Relaxed surfaces of Cr2TeO6 (P42/mnm)

Miller indices refer to the conventional cell with roughly a = 4.5 Å, c = 9.0 Å. A slab's termination, or an adsorbate's site, needn't be the most stable one. Unless it was free, the lattice is the bulk crystal's, which may come from another functional.

A (110) slab (12 Cr, 36 O and 6 Te atoms, net moment 0.2 μB), relaxed in r2SCAN:
54
Lattice="6.4465 0 0 0 9.0095 0 0 0 23.2973" pbc="T T F"
O 0 3.01 7.169
O 0 5.974 7.18
O 0 0.121 7.31
Cr 0 1.49 8.343
Te 0 4.494 8.335
O 1.991 4.487 8.34
O 4.456 4.487 8.34
O 1.952 1.613 8.437
O 4.494 1.613 8.437
O 1.956 7.449 8.41
O 4.49 7.449 8.41
Cr 0 7.481 8.416
Te 3.223 8.987 8.372
Cr 3.223 5.961 8.54
Cr 3.223 3.009 8.557
O 0 0 9.732
O 0 3.045 9.671
O 0 5.936 9.679
O 3.223 9.007 10.315
O 3.223 3.016 10.428
O 3.223 5.987 10.42
Te 0 0 11.649
Cr 3.223 1.447 11.649
O 1.254 1.48 11.649
O 5.192 1.48 11.649
Cr 0 3.017 11.649
O 1.309 4.499 11.649
Te 3.223 4.506 11.649
O 5.138 4.499 11.649
Cr 0 5.983 11.649
O 1.253 7.527 11.649
O 5.193 7.527 11.649
Cr 3.223 7.557 11.649
O 3.223 3.016 12.87
O 3.223 5.987 12.877
O 3.223 9.007 12.982
O 0 0 13.565
O 0 3.045 13.626
O 0 5.936 13.618
Cr 3.223 3.009 14.74
Cr 3.223 5.961 14.758
O 1.952 1.613 14.86
O 4.494 1.613 14.86
O 1.956 7.449 14.887
O 4.49 7.449 14.887
Cr 0 7.481 14.882
Te 3.223 8.987 14.926
Cr 0 1.49 14.955
Te 0 4.494 14.962
O 1.991 4.487 14.957
O 4.456 4.487 14.957
O 0 0.121 15.987
O 0 3.01 16.128
O 0 5.974 16.117

A (110) slab (12 Cr, 36 O and 6 Te atoms, net moment 3.8 μB), relaxed in r2SCAN:
54
Lattice="6.4465 0 0 0 9.0095 0 0 0 23.2973" pbc="T T F"
O 0 2.968 7.208
O 0 5.936 7.2
O 0 0.139 7.288
Cr 0 1.455 8.249
O 1.975 4.482 8.344
O 4.472 4.482 8.344
Te 3.223 8.983 8.307
O 1.897 1.603 8.424
O 4.549 1.603 8.424
Te 0 4.482 8.383
O 1.958 7.415 8.422
O 4.488 7.415 8.422
Cr 0 7.432 8.451
Cr 3.223 3.015 8.562
Cr 3.223 5.974 8.553
O 0 0.036 9.712
O 0 3.054 9.685
O 0 5.945 9.698
O 3.223 0.013 10.289
O 3.223 3.027 10.432
O 3.223 6.002 10.428
Te 0 0.039 11.649
Cr 3.223 1.445 11.649
O 1.256 1.499 11.649
O 5.191 1.499 11.649
Cr 0 3.04 11.649
O 1.304 4.523 11.649
Te 3.223 4.517 11.649
O 5.142 4.523 11.649
Cr 0 6.011 11.649
O 1.246 7.561 11.649
Cr 3.223 7.593 11.649
O 5.201 7.561 11.649
O 3.223 3.027 12.865
O 3.223 6.002 12.87
O 3.223 0.013 13.009
O 0 0.036 13.585
O 0 3.054 13.612
O 0 5.945 13.599
Cr 3.223 3.015 14.735
Cr 3.223 5.974 14.745
Cr 0 7.432 14.846
O 1.897 1.603 14.873
O 4.549 1.603 14.873
Te 0 4.482 14.914
O 1.958 7.415 14.876
O 4.488 7.415 14.876
Cr 0 1.455 15.048
O 1.975 4.482 14.953
O 4.472 4.482 14.953
Te 3.223 8.983 14.99
O 0 0.139 16.009
O 0 2.968 16.089
O 0 5.936 16.097

A (110) slab with H added as an adsorbate (12 Cr, 1 H, 36 O and 6 Te atoms, net moment 3 μB), relaxed in r2SCAN with the first 33 atoms held:
55
Lattice="6.4465 0 0 0 9.0095 0 0 0 23.2973" pbc="T T F"
O 0 0.139 6.038
O 0 2.968 5.958
O 0 5.936 5.95
Cr 0 1.455 6.999
Te 0 4.482 7.133
O 1.975 4.482 7.094
O 4.472 4.482 7.094
Te 3.223 8.983 7.057
O 1.897 1.603 7.174
O 4.549 1.603 7.174
Cr 0 7.432 7.201
O 1.958 7.415 7.172
O 4.488 7.415 7.172
Cr 3.223 3.015 7.312
Cr 3.223 5.974 7.303
O 0 3.054 8.435
O 0 5.945 8.448
O 0 0.036 8.462
O 3.223 0.013 9.039
O 3.223 3.027 9.182
O 3.223 6.002 9.178
Te 0 0.039 10.399
Cr 3.223 1.445 10.399
O 1.256 1.499 10.399
O 5.191 1.499 10.399
Cr 0 3.04 10.399
O 1.304 4.523 10.399
Te 3.223 4.517 10.399
O 5.142 4.523 10.399
Cr 0 6.011 10.399
O 1.246 7.561 10.399
Cr 3.223 7.593 10.399
O 5.201 7.561 10.399
O 3.227 3.046 11.622
O 3.231 6.006 11.611
O 3.228 0.014 11.763
O 6.434 0.023 12.321
O 6.428 3.057 12.35
O 6.434 5.946 12.421
Cr 3.216 3.06 13.493
Cr 3.207 6.037 13.478
O 1.907 1.649 13.563
O 4.519 1.644 13.586
Te 6.443 4.449 13.644
O 1.94 7.453 13.615
Cr 6.44 7.566 13.606
Cr 6.437 1.486 13.714
O 1.951 4.55 13.726
O 4.485 7.444 13.678
Te 3.206 0.038 13.775
O 4.476 4.556 13.784
O 0 0.127 14.77
O 6.444 3.058 14.897
O 0.054 5.99 14.967
H 5.757 5.935 15.579

A (110) slab with H added as an adsorbate (12 Cr, 1 H, 36 O and 6 Te atoms, net moment 2.3 μB), relaxed in r2SCAN with the first 33 atoms held:
55
Lattice="6.4465 0 0 0 9.0095 0 0 0 23.2973" pbc="T T F"
O 0 0.139 6.038
O 0 2.968 5.958
O 0 5.936 5.95
Cr 0 1.455 6.999
Te 0 4.482 7.133
O 1.975 4.482 7.094
O 4.472 4.482 7.094
Te 3.223 8.983 7.057
O 1.897 1.603 7.174
O 4.549 1.603 7.174
Cr 0 7.432 7.201
O 1.958 7.415 7.172
O 4.488 7.415 7.172
Cr 3.223 3.015 7.312
Cr 3.223 5.974 7.303
O 0 3.054 8.435
O 0 5.945 8.448
O 0 0.036 8.462
O 3.223 0.013 9.039
O 3.223 3.027 9.182
O 3.223 6.002 9.178
Te 0 0.039 10.399
Cr 3.223 1.445 10.399
O 1.256 1.499 10.399
O 5.191 1.499 10.399
Cr 0 3.04 10.399
O 1.304 4.523 10.399
Te 3.223 4.517 10.399
O 5.142 4.523 10.399
Cr 0 6.011 10.399
O 1.246 7.561 10.399
Cr 3.223 7.593 10.399
O 5.201 7.561 10.399
O 3.222 3.033 11.62
O 3.221 6.009 11.618
O 3.222 0.015 11.741
O 0.001 0.024 12.326
O 0.003 3.093 12.371
O 0.003 5.954 12.369
Cr 3.222 3.058 13.491
Cr 3.223 6.013 13.49
Cr 0.001 1.578 13.621
O 1.95 1.606 13.624
O 4.499 1.611 13.609
O 1.963 7.436 13.641
O 4.487 7.432 13.624
Cr 0.001 7.461 13.616
Te 3.23 0.027 13.7
Te 0 4.522 13.726
O 1.983 4.527 13.713
O 4.463 4.526 13.709
O 6.421 0.024 14.814
O -0.001 3.043 14.883
O 6.446 5.999 14.882
H 0.106 0.032 15.763

A (110) slab (12 Cr, 36 O and 6 Te atoms, net moment 2 μB), relaxed in r2SCAN with the first 33 atoms held:
54
Lattice="6.4465 0 0 0 9.0095 0 0 0 23.2973" pbc="T T F"
O 0 0.139 6.038
O 0 2.968 5.958
O 0 5.936 5.95
Cr 0 1.455 6.999
Te 0 4.482 7.133
O 1.975 4.482 7.094
O 4.472 4.482 7.094
Te 3.223 8.983 7.057
O 1.897 1.603 7.174
O 4.549 1.603 7.174
Cr 0 7.432 7.201
O 1.958 7.415 7.172
O 4.488 7.415 7.172
Cr 3.223 3.015 7.312
Cr 3.223 5.974 7.303
O 0 3.054 8.435
O 0 5.945 8.448
O 0 0.036 8.462
O 3.223 0.013 9.039
O 3.223 3.027 9.182
O 3.223 6.002 9.178
Te 0 0.039 10.399
Cr 3.223 1.445 10.399
O 1.256 1.499 10.399
O 5.191 1.499 10.399
Cr 0 3.04 10.399
O 1.304 4.523 10.399
Te 3.223 4.517 10.399
O 5.142 4.523 10.399
Cr 0 6.011 10.399
O 1.246 7.561 10.399
Cr 3.223 7.593 10.399
O 5.201 7.561 10.399
O 3.223 3.034 11.62
O 3.223 6.006 11.618
O 3.225 0.016 11.75
O 0.001 0.026 12.311
O 0 3.073 12.381
O 0 5.976 12.379
Cr 3.224 3.052 13.492
Cr 3.224 5.997 13.489
O 1.925 1.61 13.586
O 4.524 1.61 13.586
O 1.924 7.438 13.583
O 4.525 7.439 13.583
Cr 0.001 7.522 13.649
Te 3.226 0.019 13.731
Cr 0.001 1.528 13.654
Te 0.001 4.525 13.725
O 1.982 4.524 13.708
O 4.466 4.524 13.708
O 6.445 0.02 14.691
O 0.001 3.031 14.874
O 0.001 6.021 14.871

A (110) slab (12 Cr, 36 O and 6 Te atoms, net moment 4 μB), relaxed in HSE06+D4 with the first 33 atoms held:
54
Lattice="6.4465 0 0 0 9.0095 0 0 0 23.2973" pbc="T T F"
O 0 0.139 6.038
O 0 2.968 5.958
O 0 5.936 5.95
Cr 0 1.455 6.999
Te 0 4.482 7.133
O 1.975 4.482 7.094
O 4.472 4.482 7.094
Te 3.223 8.983 7.057
O 1.897 1.603 7.174
O 4.549 1.603 7.174
Cr 0 7.432 7.201
O 1.958 7.415 7.172
O 4.488 7.415 7.172
Cr 3.223 3.015 7.312
Cr 3.223 5.974 7.303
O 0 3.054 8.435
O 0 5.945 8.448
O 0 0.036 8.462
O 3.223 0.013 9.039
O 3.223 3.027 9.182
O 3.223 6.002 9.178
Te 0 0.039 10.399
Cr 3.223 1.445 10.399
O 1.256 1.499 10.399
O 5.191 1.499 10.399
Cr 0 3.04 10.399
O 1.304 4.523 10.399
Te 3.223 4.517 10.399
O 5.142 4.523 10.399
Cr 0 6.011 10.399
O 1.246 7.561 10.399
Cr 3.223 7.593 10.399
O 5.201 7.561 10.399
O 3.223 3.037 11.597
O 3.223 5.991 11.604
O 3.223 0.011 11.743
O 0 0.038 12.321
O 0 3.068 12.342
O 0 5.932 12.333
Cr 3.223 3.01 13.458
Cr 3.223 5.968 13.472
O 1.882 1.603 13.574
O 4.565 1.603 13.574
Te 0 4.478 13.626
Cr 0 7.417 13.552
O 1.961 7.421 13.592
O 4.486 7.421 13.592
O 1.969 4.477 13.664
O 4.477 4.477 13.664
Te 3.223 8.97 13.696
Cr 0 1.456 13.767
O 0 0.193 14.736
O 0 2.961 14.788
O 0 5.92 14.803

A (110) slab with H added as an adsorbate (12 Cr, 1 H, 36 O and 6 Te atoms, net moment 3 μB), relaxed in HSE06+D4 with the first 33 atoms held:
55
Lattice="6.4465 0 0 0 9.0095 0 0 0 23.2973" pbc="T T F"
O 0 0.139 6.038
O 0 2.968 5.958
O 0 5.936 5.95
Cr 0 1.455 6.999
Te 0 4.482 7.133
O 1.975 4.482 7.094
O 4.472 4.482 7.094
Te 3.223 8.983 7.057
O 1.897 1.603 7.174
O 4.549 1.603 7.174
Cr 0 7.432 7.201
O 1.958 7.415 7.172
O 4.488 7.415 7.172
Cr 3.223 3.015 7.312
Cr 3.223 5.974 7.303
O 0 3.054 8.435
O 0 5.945 8.448
O 0 0.036 8.462
O 3.223 0.013 9.039
O 3.223 3.027 9.182
O 3.223 6.002 9.178
Te 0 0.039 10.399
Cr 3.223 1.445 10.399
O 1.256 1.499 10.399
O 5.191 1.499 10.399
Cr 0 3.04 10.399
O 1.304 4.523 10.399
Te 3.223 4.517 10.399
O 5.142 4.523 10.399
Cr 0 6.011 10.399
O 1.246 7.561 10.399
Cr 3.223 7.593 10.399
O 5.201 7.561 10.399
O 3.221 3.04 11.609
O 3.221 6.003 11.606
O 3.221 0.014 11.709
O 0.005 0.019 12.306
O 0.008 3.097 12.355
O 0.007 5.944 12.356
Cr 3.226 3.068 13.478
Cr 3.226 6.023 13.478
Te 3.239 0.031 13.614
Cr 0.005 1.56 13.607
O 1.983 1.552 13.628
O 4.476 1.562 13.597
Cr 0.006 7.467 13.6
O 1.991 7.476 13.642
O 4.467 7.467 13.61
Te 0.004 4.518 13.686
O 1.989 4.529 13.676
O 4.465 4.529 13.668
O 6.398 0.013 14.806
O 0.004 3.054 14.839
O 0.004 5.982 14.839
H 0.219 0.018 15.722
